Relaxed structures from a DFT study of interstitial H at the intrinsic stacking fault on (111) in AlSb (F-43m)

They can include metastable forms and reference structures, such as a clean host or a free molecule. Learned potentials proposed many of the starting structures, and made any amorphous part.

A guest at one site (Al96HSb96, charge +1), relaxed in r2SCAN:
193
Lattice="13.1053 -7.5663 0 0 15.1326 0 0 0 28.5665" pbc="T T T"
Sb 6.553 -3.784 2.65
Sb 10.907 -3.773 2.634
Sb 4.373 -0.001 2.644
Sb 8.739 0.002 2.65
Sb 2.185 3.789 2.644
Sb 6.569 3.794 2.634
Sb 10.922 3.783 2.65
Sb -0.001 7.569 2.65
Sb 4.371 7.568 2.65
Sb 8.736 7.569 2.65
Sb 13.102 7.565 2.644
Sb 2.185 11.333 2.634
Al 8.736 -5.044 3.539
Al 13.091 -5.034 3.495
Al 6.558 -1.262 3.532
Al 10.922 -1.257 3.539
Al 4.385 2.533 3.495
Al 8.739 2.522 3.539
Al 2.185 6.312 3.532
Al 6.553 6.309 3.539
Al 10.918 6.304 3.532
Al -0.001 10.089 3.539
Al 4.372 10.089 3.539
Al 2.185 13.855 3.495
Sb 8.736 -5.043 6.218
Sb 13.049 -5.01 6.181
Sb 6.566 -1.267 6.211
Sb 10.921 -1.258 6.218
Sb 8.739 2.523 6.218
Sb 4.425 2.556 6.181
Sb 2.185 6.322 6.211
Sb 6.554 6.308 6.218
Sb 10.909 6.299 6.211
Sb 0 10.089 6.218
Sb 4.37 10.089 6.218
Sb 2.185 13.808 6.181
Al 2.185 1.263 6.677
Al 4.396 -2.526 7.111
Al 8.747 -2.526 7.118
Al 6.572 1.242 7.111
Al 10.922 1.263 7.114
Al 8.729 5.041 7.118
Al 13.079 5.04 7.111
Al 0.009 5.072 7.111
Al 4.361 5.072 7.111
Al 2.185 8.84 7.119
Al 6.553 8.829 7.114
Al 10.904 8.809 7.111
H 2.183 1.262 8.456
Sb 10.907 -6.293 9.786
Sb 8.737 -2.52 9.791
Sb 13.089 -2.513 9.786
Sb 6.568 1.273 9.786
Sb 10.922 1.263 9.787
Sb 8.739 5.046 9.791
Sb 4.386 5.053 9.786
Sb 2.185 8.828 9.791
Sb 6.553 8.829 9.787
Sb 0.003 12.594 9.786
Sb 4.367 12.594 9.786
Sb 2.185 1.263 10.227
Al 6.56 -3.788 10.696
Al 10.914 -3.777 10.707
Al 8.747 -0.001 10.696
Al 13.104 0.011 10.696
Al 6.561 3.789 10.707
Al 10.915 3.778 10.696
Al 4.372 7.577 10.696
Al 8.729 7.566 10.696
Al 2.185 11.342 10.707
Al 4.477 -0.061 10.757
Al 2.185 3.909 10.757
Al 12.999 7.506 10.757
Sb 6.555 -3.784 13.378
Sb 10.921 -3.782 13.385
Sb 4.383 -0.007 13.426
Sb 8.739 0 13.378
Sb 2.184 3.801 13.426
Sb 6.553 3.785 13.385
Sb 10.919 3.783 13.378
Sb 0 7.57 13.378
Sb 4.369 7.57 13.378
Sb 8.735 7.567 13.378
Sb 13.091 7.559 13.427
Sb 2.185 11.35 13.385
Al 8.735 -2.52 14.284
Al 13.09 -2.508 14.3
Al 2.184 1.262 14.3
Al 6.571 1.269 14.3
Al 10.921 1.262 14.283
Al 8.739 5.047 14.284
Al 13.102 5.026 14.3
Al 4.384 5.058 14.3
Al 2.184 8.826 14.284
Al 6.553 8.829 14.283
Al 10.903 8.835 14.3
Al 4.372 12.592 14.3
Sb 10.918 -6.301 16.976
Sb 8.736 -2.519 16.965
Sb 13.102 -2.518 16.976
Sb 2.185 1.263 16.976
Sb 6.558 1.265 16.976
Sb 10.922 1.263 16.963
Sb 4.374 5.049 16.976
Sb 8.739 5.047 16.965
Sb 2.185 8.827 16.965
Sb 6.554 8.829 16.963
Sb 0.001 12.607 16.976
Sb 4.37 12.607 16.976
Al 6.557 -3.784 17.862
Al 10.917 -3.779 17.865
Al 4.373 0 17.862
Al 8.742 0.001 17.862
Al 2.185 3.789 17.862
Al 6.558 3.788 17.865
Al 10.919 3.782 17.862
Al 0 7.572 17.862
Al 4.371 7.572 17.862
Al 8.734 7.567 17.862
Al 13.103 7.566 17.862
Al 2.185 11.346 17.866
Sb 6.554 -3.783 20.531
Sb 10.921 -3.781 20.534
Sb 0.001 0.001 20.531
Sb 4.369 0.001 20.531
Sb 8.739 0.001 20.531
Sb 2.185 3.785 20.531
Sb 6.554 3.785 20.534
Sb 10.921 3.784 20.531
Sb 0 7.569 20.531
Sb 4.37 7.569 20.531
Sb 8.736 7.567 20.531
Sb 2.185 11.35 20.534
Al 8.737 -5.044 21.42
Al 2.185 -1.26 21.418
Al 6.554 -1.26 21.416
Al 10.923 -1.259 21.42
Al 0.001 2.524 21.418
Al 4.37 2.524 21.418
Al 8.738 2.523 21.42
Al 2.185 6.308 21.416
Al 6.553 6.308 21.42
Al 10.921 6.306 21.416
Al 0 10.09 21.42
Al 4.37 10.09 21.42
Sb 8.737 -5.043 24.092
Sb 2.185 -1.26 24.091
Sb 6.553 -1.259 24.088
Sb 10.922 -1.259 24.092
Sb 0.001 2.524 24.091
Sb 4.369 2.524 24.091
Sb 8.738 2.523 24.092
Sb 2.185 6.306 24.088
Sb 6.554 6.307 24.092
Sb 10.923 6.307 24.088
Sb 0 10.089 24.092
Sb 4.37 10.089 24.092
Al 10.922 -6.304 24.976
Al 4.37 -2.521 24.976
Al 8.736 -2.52 24.974
Al 2.185 1.263 24.976
Al 6.554 1.262 24.976
Al 10.922 1.263 24.979
Al 0.001 5.046 24.976
Al 4.369 5.046 24.976
Al 8.739 5.047 24.974
Al 2.185 8.827 24.974
Al 6.554 8.829 24.979
Al 0 12.612 24.976
Sb 8.733 -2.518 27.649
Sb 8.742 5.048 27.649
Sb 2.185 8.824 27.649
Sb 10.92 -6.304 27.651
Sb 4.37 -2.522 27.651
Sb 2.185 1.263 27.652
Sb 6.555 1.262 27.651
Sb 10.922 1.263 27.653
Sb 0 5.047 27.651
Sb 4.37 5.047 27.651
Sb 6.554 8.829 27.653
Sb 0 12.611 27.651
Al 6.553 -3.782 28.539
Al 10.918 -3.779 28.526
Al 0 0.001 28.532
Al 4.371 0.001 28.532
Al 8.738 0.002 28.539
Al 2.185 3.786 28.532
Al 6.558 3.787 28.526
Al 10.922 3.784 28.539
Al 0 7.568 28.539
Al 4.37 7.568 28.539
Al 8.737 7.568 28.539
Al 2.185 11.346 28.526

A guest at one site (Al96HSb96, charge +1), relaxed in r2SCAN:
193
Lattice="13.1053 -7.5663 0 0 15.1326 0 0 0 28.5665" pbc="T T T"
Sb 13.103 -7.566 2.656
Sb 6.546 -3.781 2.651
Sb 10.92 -3.785 2.656
Sb 4.366 0.001 2.656
Sb 8.735 -0.001 2.657
Sb 13.103 -0.005 2.651
Sb 2.183 3.783 2.656
Sb 6.548 3.782 2.659
Sb 10.918 3.782 2.652
Sb 4.366 7.567 2.657
Sb 8.733 7.566 2.652
Sb 2.181 11.351 2.656
Al 2.182 -1.259 3.542
Al 6.55 -1.261 3.541
Al 10.919 -1.263 3.541
Al -0.001 2.522 3.542
Al 4.364 2.521 3.546
Al 8.734 2.522 3.541
Al 13.102 2.518 3.531
Al 2.182 6.305 3.541
Al 6.55 6.305 3.541
Al 10.917 6.304 3.535
Al 4.365 10.09 3.541
Al 8.73 10.09 3.531
Sb 13.1 -5.045 6.221
Sb 6.549 -1.261 6.219
Sb 10.917 -1.265 6.218
Sb 4.36 2.518 6.227
Sb 8.733 2.521 6.218
Sb 13.099 2.509 6.206
Sb 2.181 6.304 6.219
Sb 6.548 6.304 6.218
Sb 10.914 6.302 6.212
Sb 4.361 10.089 6.218
Sb 8.721 10.092 6.206
Sb 2.18 13.869 6.221
Al 8.732 -2.524 7.103
Al 13.103 -2.522 7.105
Al 2.174 1.256 7.112
Al 6.549 1.26 7.103
Al 10.915 1.256 7.101
Al 4.365 5.044 7.103
Al 8.731 5.042 7.102
Al 13.098 5.03 7.077
Al 2.179 8.826 7.103
Al 6.544 8.827 7.101
Al 10.904 8.83 7.077
Al 4.366 12.61 7.105
Sb 8.73 -2.525 9.781
Sb 13.102 -2.52 9.785
Sb 2.18 1.26 9.807
Sb 6.554 1.265 9.781
Sb 10.916 1.251 9.778
Sb 4.371 5.045 9.781
Sb 8.731 5.042 9.78
Sb 13.096 5.008 9.752
Sb 2.178 8.825 9.781
Sb 6.54 8.83 9.778
Sb 10.884 8.839 9.752
Sb 4.368 12.609 9.785
Al 13.067 7.546 10.551
Al 10.917 -3.779 10.671
Al 4.377 -0.002 10.666
Al 8.734 -0.005 10.678
Al 13.102 0.001 10.683
Al 2.186 3.793 10.666
Al 6.551 3.783 10.682
Al 10.908 3.769 10.668
Al 4.361 7.568 10.678
Al 8.717 7.563 10.668
Al 2.185 11.346 10.671
Al 6.551 11.347 10.683
Sb 12.751 7.363 13.247
Sb 6.555 -3.778 13.371
Sb 10.925 -3.765 13.361
Sb 4.44 -0.027 13.358
Sb 8.752 -0.009 13.365
Sb 6.553 3.784 13.371
Sb 10.89 3.754 13.36
Sb 2.196 3.861 13.358
Sb 0.005 7.568 13.371
Sb 4.367 7.586 13.365
Sb 8.695 7.556 13.36
Sb 2.201 11.346 13.361
H 1.099 0.638 13.802
Al 8.734 -2.52 14.284
Al 13.095 -2.507 14.305
Al 10.924 1.239 14.285
Al 6.6 1.269 14.288
Al 13.094 4.911 14.317
Al 8.729 5.041 14.288
Al 4.399 5.083 14.288
Al 2.184 8.825 14.284
Al 6.534 8.842 14.285
Al 10.798 8.885 14.317
Al 4.375 12.595 14.305
Al 2.551 1.474 14.42
Sb 10.916 -6.294 16.98
Sb 4.375 -2.52 16.98
Sb 8.741 -2.516 16.965
Sb 2.212 1.278 17.033
Sb 6.569 1.268 16.969
Sb 10.929 1.264 16.965
Sb 8.742 5.048 16.967
Sb 0.004 5.05 16.979
Sb 4.382 5.057 16.968
Sb 2.191 8.83 16.965
Sb 6.558 8.835 16.965
Sb 0.007 12.602 16.981
Al 13.099 7.564 17.848
Al 6.564 -3.78 17.869
Al 10.922 -3.768 17.875
Al 4.406 -0.006 17.889
Al 8.75 0.003 17.868
Al 2.197 3.82 17.889
Al 6.56 3.789 17.869
Al 10.917 3.781 17.87
Al 0.007 7.576 17.869
Al 4.377 7.577 17.868
Al 8.732 7.566 17.87
Al 2.197 11.344 17.875
Sb 6.559 -3.779 20.537
Sb 10.924 -3.778 20.54
Sb 0.009 0.006 20.52
Sb 8.744 0.004 20.536
Sb 6.559 3.788 20.536
Sb 10.926 3.786 20.537
Sb 0.006 7.571 20.537
Sb 4.375 7.573 20.536
Sb 8.741 7.57 20.537
Sb 2.189 11.351 20.54
Sb 4.382 0.003 20.552
Sb 2.193 3.795 20.551
Al 8.74 -5.041 21.43
Al 2.19 -1.258 21.424
Al 6.566 -1.26 21.435
Al 10.927 -1.255 21.43
Al 0.005 2.527 21.424
Al 4.378 2.529 21.433
Al 8.741 2.525 21.429
Al 2.191 6.318 21.435
Al 6.557 6.309 21.429
Al 10.928 6.31 21.42
Al 0.004 10.091 21.43
Al 4.376 10.093 21.43
Sb 8.74 -5.042 24.1
Sb 2.185 -1.257 24.095
Sb 6.558 -1.259 24.104
Sb 10.925 -1.259 24.1
Sb 0.003 2.523 24.095
Sb 4.373 2.526 24.102
Sb 8.74 2.525 24.099
Sb 2.188 6.311 24.104
Sb 6.556 6.309 24.099
Sb 10.926 6.309 24.093
Sb 0.002 10.091 24.1
Sb 4.371 10.092 24.1
Al 10.924 -6.303 24.986
Al 4.37 -2.518 24.985
Al 8.742 -2.521 24.991
Al 2.187 1.264 24.987
Al 6.557 1.264 24.99
Al 10.924 1.263 24.988
Al 0.004 5.045 24.985
Al 4.372 5.048 24.99
Al 8.741 5.048 24.984
Al 2.187 8.833 24.991
Al 6.555 8.83 24.988
Al 0.003 12.614 24.986
Sb 10.922 -6.305 27.659
Sb 4.367 -2.519 27.658
Sb 8.738 -2.522 27.662
Sb 2.185 1.262 27.66
Sb 6.554 1.263 27.662
Sb 10.921 1.262 27.66
Sb 0.001 5.043 27.658
Sb 4.369 5.046 27.662
Sb 8.737 5.045 27.658
Sb 2.184 8.83 27.662
Sb 6.552 8.829 27.66
Sb 0 12.613 27.659
Al 6.551 -3.78 28.544
Al 10.923 -3.783 28.547
Al 0 0.002 28.547
Al 4.368 0.002 28.547
Al 8.738 0.001 28.549
Al 2.185 3.784 28.547
Al 6.553 3.784 28.549
Al 10.921 3.784 28.544
Al 0 7.565 28.544
Al 4.368 7.569 28.549
Al 8.737 7.567 28.544
Al 2.184 11.353 28.547

A guest at one site (Al96HSb96, charge +1), relaxed in r2SCAN:
193
Lattice="13.1053 -7.5663 0 0 15.1326 0 0 0 28.5665" pbc="T T T"
Sb 6.555 -3.783 2.66
Sb 10.922 -3.782 2.661
Sb 0.001 0.001 2.659
Sb 4.369 0.001 2.66
Sb 8.737 0.002 2.658
Sb 2.185 3.784 2.66
Sb 6.552 3.784 2.662
Sb 10.924 3.786 2.66
Sb 0.001 7.569 2.66
Sb 4.369 7.567 2.658
Sb 8.74 7.568 2.66
Sb 2.186 11.351 2.661
Al 8.74 -5.043 3.549
Al 2.185 -1.259 3.547
Al 6.554 -1.26 3.546
Al 10.922 -1.258 3.545
Al 0.001 2.523 3.547
Al 4.368 2.523 3.548
Al 8.739 2.524 3.544
Al 2.185 6.307 3.546
Al 6.555 6.308 3.544
Al 10.924 6.307 3.548
Al 0.002 10.091 3.549
Al 4.37 10.089 3.545
Sb 8.743 -5.042 6.224
Sb 2.187 -1.259 6.223
Sb 6.556 -1.259 6.221
Sb 10.922 -1.257 6.219
Sb 0.003 2.525 6.223
Sb 4.371 2.524 6.223
Sb 8.743 2.526 6.218
Sb 2.187 6.309 6.221
Sb 6.558 6.31 6.218
Sb 10.925 6.308 6.224
Sb 0.004 10.093 6.224
Sb 4.372 10.088 6.219
Al 10.927 -6.303 7.112
Al 4.372 -2.523 7.102
Al 8.741 -2.519 7.107
Al 2.187 1.263 7.107
Al 6.56 1.265 7.1
Al 10.926 1.265 7.107
Al 0.001 5.049 7.102
Al 4.375 5.049 7.1
Al 8.741 5.047 7.106
Al 2.188 8.831 7.107
Al 6.558 8.83 7.107
Al 0.004 12.616 7.112
Sb 10.929 -6.303 9.791
Sb 4.373 -2.526 9.777
Sb 8.743 -2.519 9.783
Sb 13.104 -2.515 9.777
Sb 2.193 1.267 9.786
Sb 6.567 1.268 9.774
Sb 10.928 1.266 9.782
Sb 8.742 5.048 9.782
Sb 4.381 5.055 9.774
Sb 2.189 8.832 9.783
Sb 6.56 8.832 9.782
Sb 0.005 12.617 9.791
Al 4.387 -0.001 10.648
Al 2.192 3.801 10.648
Al 6.56 -3.779 10.675
Al 10.925 -3.78 10.676
Al 0.011 0.007 10.683
Al 8.746 0.003 10.673
Al 6.558 3.787 10.672
Al 10.924 3.787 10.674
Al 0.006 7.572 10.675
Al 4.375 7.574 10.673
Al 8.741 7.568 10.674
Al 2.188 11.353 10.676
Sb 4.407 -0.01 13.335
Sb 2.194 3.823 13.335
Sb 6.559 -3.779 13.364
Sb 10.922 -3.779 13.368
Sb 0.005 0.004 13.39
Sb 8.75 0.001 13.361
Sb 6.558 3.787 13.362
Sb 10.919 3.785 13.363
Sb 0.006 7.572 13.364
Sb 4.375 7.578 13.361
Sb 8.737 7.564 13.363
Sb 2.188 11.35 13.368
Al 2.223 1.284 14.133
Al 10.914 -6.302 14.252
Al 4.373 -2.524 14.257
Al 8.738 -2.517 14.267
Al 6.573 1.266 14.254
Al 10.928 1.263 14.264
Al 8.739 5.046 14.267
Al 0 5.051 14.257
Al 4.382 5.06 14.254
Al 2.189 8.827 14.267
Al 6.557 8.834 14.264
Al -0.001 12.603 14.252
Sb 2.535 1.464 16.826
Sb 13.092 -2.515 16.946
Sb 6.593 1.273 16.945
Sb 13.094 4.97 16.944
Sb 4.398 5.074 16.945
Sb 10.85 8.856 16.943
Sb 4.367 12.597 16.946
Sb 8.734 -2.524 16.954
Sb 10.922 1.244 16.951
Sb 8.737 5.045 16.954
Sb 2.18 8.827 16.954
Sb 6.538 8.838 16.951
H 1.086 0.627 17.39
Al 6.557 -3.784 17.863
Al 10.915 -3.764 17.879
Al 4.488 -0.054 17.898
Al 8.754 -0.013 17.865
Al 10.89 3.748 17.868
Al 6.561 3.789 17.866
Al 2.196 3.915 17.898
Al 0 7.572 17.863
Al 4.365 7.589 17.865
Al 8.69 7.559 17.868
Al 2.197 11.336 17.879
Al 12.738 7.355 18.003
Sb 10.905 -3.777 20.541
Sb 8.73 -0.002 20.534
Sb 13.099 -0.004 20.532
Sb 6.553 3.784 20.534
Sb 10.914 3.775 20.537
Sb 4.363 7.563 20.534
Sb 8.726 7.565 20.537
Sb 2.181 11.334 20.541
Sb 6.546 11.347 20.532
Sb 4.367 -0.001 20.553
Sb 2.182 3.783 20.553
Sb 13.089 7.558 20.604
Al 13.086 -5.023 21.435
Al 6.556 -1.27 21.438
Al 10.914 -1.255 21.435
Al 4.376 2.527 21.434
Al 8.73 2.516 21.434
Al 13.097 2.514 21.433
Al 2.178 6.314 21.438
Al 6.544 6.304 21.434
Al 4.37 10.081 21.435
Al 8.725 10.086 21.433
Al 2.193 13.846 21.435
Al 10.885 6.285 21.46
Sb 13.102 -5.045 24.103
Sb 6.55 -1.263 24.106
Sb 10.917 -1.261 24.103
Sb 4.367 2.522 24.102
Sb 8.733 2.519 24.103
Sb 13.102 2.519 24.102
Sb 2.18 6.305 24.106
Sb 6.548 6.304 24.103
Sb 10.91 6.299 24.122
Sb 4.366 10.086 24.103
Sb 8.732 10.088 24.102
Sb 2.182 13.87 24.103
Al 8.735 -2.524 24.995
Al 13.101 -2.52 24.995
Al 2.183 1.261 24.992
Al 6.55 1.259 24.995
Al 10.917 1.26 24.996
Al 4.365 5.044 24.995
Al 8.724 5.038 25.003
Al 13.103 5.039 24.995
Al 2.182 8.828 24.995
Al 6.55 8.826 24.996
Al 10.915 8.829 24.995
Al 4.367 12.607 24.995
Sb 10.92 -6.304 27.665
Sb 4.367 -2.523 27.665
Sb 8.736 -2.523 27.665
Sb 13.103 -2.522 27.665
Sb 2.183 1.261 27.662
Sb 6.55 1.261 27.665
Sb 10.92 1.261 27.666
Sb 4.366 5.043 27.665
Sb 8.733 5.043 27.671
Sb 2.183 8.828 27.665
Sb 6.552 8.827 27.666
Sb 0 12.61 27.665
Al 6.552 -3.783 28.554
Al 10.92 -3.783 28.555
Al -0.001 0 28.552
Al 4.367 0 28.553
Al 8.735 0 28.553
Al 2.183 3.783 28.553
Al 6.549 3.782 28.557
Al 10.921 3.783 28.554
Al -0.001 7.567 28.554
Al 4.367 7.566 28.553
Al 8.736 7.567 28.554
Al 2.184 11.349 28.555

A guest at one site (Al96HSb96, charge +1), relaxed in r2SCAN:
193
Lattice="13.1053 -7.5663 0 0 15.1326 0 0 0 28.5665" pbc="T T T"
Sb 6.552 -3.782 2.656
Sb 10.922 -3.782 2.66
Sb 0 0.001 2.657
Sb 4.369 0.001 2.657
Sb 8.737 0.002 2.656
Sb 2.185 3.784 2.657
Sb 6.552 3.784 2.66
Sb 10.922 3.784 2.656
Sb 0 7.567 2.656
Sb 4.369 7.567 2.656
Sb 8.737 7.568 2.656
Sb 2.185 11.351 2.66
Al 8.736 -5.043 3.542
Al 2.185 -1.259 3.544
Al 6.553 -1.26 3.542
Al 10.92 -1.259 3.542
Al 0.001 2.523 3.544
Al 4.368 2.523 3.544
Al 8.738 2.524 3.542
Al 2.185 6.307 3.542
Al 6.554 6.307 3.542
Al 10.921 6.306 3.542
Al 0 10.088 3.542
Al 4.369 10.088 3.542
Sb 8.734 -5.041 6.217
Sb 2.185 -1.261 6.22
Sb 6.553 -1.26 6.218
Sb 10.918 -1.258 6.217
Sb 0 2.524 6.22
Sb 4.369 2.524 6.22
Sb 8.74 2.525 6.217
Sb 2.184 6.307 6.218
Sb 6.556 6.308 6.217
Sb 10.921 6.306 6.218
Sb 0 10.086 6.217
Sb 4.369 10.086 6.217
Al 10.918 -6.303 7.097
Al 8.737 -2.521 7.105
Al 13.103 -2.518 7.097
Al 2.185 1.262 7.102
Al 6.557 1.263 7.097
Al 10.921 1.262 7.106
Al 4.372 5.048 7.097
Al 8.738 5.046 7.105
Al 2.185 8.828 7.105
Al 6.553 8.829 7.106
Al -0.001 12.608 7.097
Al 4.37 12.608 7.097
Sb 10.911 -6.299 9.772
Sb 8.736 -2.52 9.782
Sb 13.096 -2.514 9.772
Sb 2.185 1.262 9.785
Sb 6.564 1.267 9.772
Sb 10.922 1.262 9.782
Sb 8.739 5.047 9.782
Sb 4.378 5.053 9.772
Sb 2.185 8.827 9.782
Sb 6.553 8.829 9.782
Sb -0.001 12.6 9.772
Sb 4.37 12.6 9.772
Al 4.386 -0.009 10.638
Al 2.185 3.805 10.638
Al 13.089 7.558 10.638
Al 6.556 -3.784 10.677
Al 10.919 -3.78 10.671
Al 8.741 0 10.677
Al 6.556 3.786 10.671
Al 10.919 3.782 10.677
Al 0 7.571 10.677
Al 4.37 7.571 10.677
Al 8.734 7.567 10.677
Al 2.185 11.348 10.671
Sb 4.428 -0.033 13.335
Sb 2.184 3.853 13.335
Sb 13.046 7.533 13.335
Sb 6.555 -3.785 13.366
Sb 10.912 -3.777 13.361
Sb 8.741 0 13.366
Sb 6.562 3.79 13.361
Sb 10.919 3.781 13.366
Sb -0.001 7.571 13.366
Sb 4.37 7.571 13.366
Sb 8.733 7.567 13.366
Sb 2.184 11.34 13.361
Al 2.184 1.262 13.826
Al 10.9 -6.288 14.269
Al 8.731 -2.517 14.273
Al 13.08 -2.511 14.269
Al 6.574 1.279 14.269
Al 10.921 1.262 14.272
Al 8.743 5.049 14.273
Al 4.393 5.056 14.269
Al 2.184 8.822 14.273
Al 6.553 8.829 14.272
Al 0.004 12.585 14.269
Al 4.365 12.585 14.269
H 2.185 1.261 15.613
Sb 10.905 -6.293 16.955
Sb 8.737 -2.52 16.958
Sb 13.088 -2.512 16.955
Sb 6.57 1.273 16.955
Sb 10.922 1.262 16.957
Sb 8.738 5.046 16.958
Sb 4.387 5.054 16.955
Sb 2.185 8.828 16.958
Sb 6.553 8.829 16.957
Sb 0.002 12.592 16.955
Sb 4.368 12.592 16.955
Sb 2.185 1.263 17.389
Al 6.562 -3.788 17.862
Al 10.914 -3.777 17.871
Al 4.476 -0.06 17.917
Al 8.747 -0.003 17.862
Al 6.561 3.789 17.871
Al 10.913 3.778 17.862
Al 2.185 3.909 17.917
Al 12.999 7.506 17.917
Al -0.001 7.578 17.862
Al 4.37 7.578 17.862
Al 8.728 7.564 17.862
Al 2.185 11.342 17.871
Sb 6.553 -3.784 20.532
Sb 10.916 -3.779 20.537
Sb 8.739 0.002 20.532
Sb 6.558 3.787 20.537
Sb 10.921 3.783 20.532
Sb -0.001 7.569 20.532
Sb 4.37 7.569 20.532
Sb 8.735 7.568 20.532
Sb 2.184 11.345 20.537
Sb 4.381 -0.006 20.578
Sb 2.184 3.799 20.578
Sb 13.093 7.56 20.578
Al 13.093 -5.035 21.44
Al 6.575 -1.272 21.448
Al 10.922 -1.256 21.43
Al 4.381 2.531 21.44
Al 8.74 2.521 21.43
Al 13.102 2.522 21.43
Al 2.184 6.331 21.448
Al 6.552 6.31 21.43
Al 10.9 6.294 21.448
Al 4.372 10.088 21.43
Al 8.734 10.088 21.43
Al 2.185 13.858 21.44
Sb 8.736 -5.043 24.1
Sb 2.185 -1.261 24.107
Sb 6.558 -1.263 24.113
Sb 10.921 -1.259 24.1
Sb -0.001 2.524 24.107
Sb 4.37 2.524 24.107
Sb 8.738 2.523 24.1
Sb 2.184 6.312 24.113
Sb 6.553 6.307 24.1
Sb 10.916 6.304 24.113
Sb 0 10.089 24.1
Sb 4.369 10.089 24.1
Al 10.918 -6.304 24.994
Al 4.371 -2.524 24.994
Al 8.743 -2.524 24.997
Al 2.185 1.262 24.992
Al 6.556 1.262 24.994
Al 10.922 1.262 24.991
Al -0.001 5.048 24.994
Al 4.37 5.049 24.994
Al 8.732 5.042 24.996
Al 2.185 8.835 24.997
Al 6.553 8.829 24.991
Al -0.001 12.609 24.994
Sb 10.921 -6.304 27.664
Sb 4.369 -2.521 27.664
Sb 8.739 -2.522 27.666
Sb 2.184 1.262 27.663
Sb 6.553 1.263 27.664
Sb 10.921 1.262 27.662
Sb 0 5.046 27.664
Sb 4.369 5.046 27.664
Sb 8.735 5.044 27.666
Sb 2.184 8.831 27.666
Sb 6.553 8.829 27.662
Sb 0 12.611 27.664
Al 6.553 -3.782 28.551
Al 10.923 -3.783 28.554
Al 0 0.001 28.551
Al 4.369 0.001 28.551
Al 8.738 0.001 28.551
Al 2.185 3.785 28.551
Al 6.552 3.784 28.554
Al 10.921 3.784 28.551
Al 0 7.568 28.551
Al 4.369 7.568 28.551
Al 8.737 7.567 28.551
Al 2.185 11.352 28.554
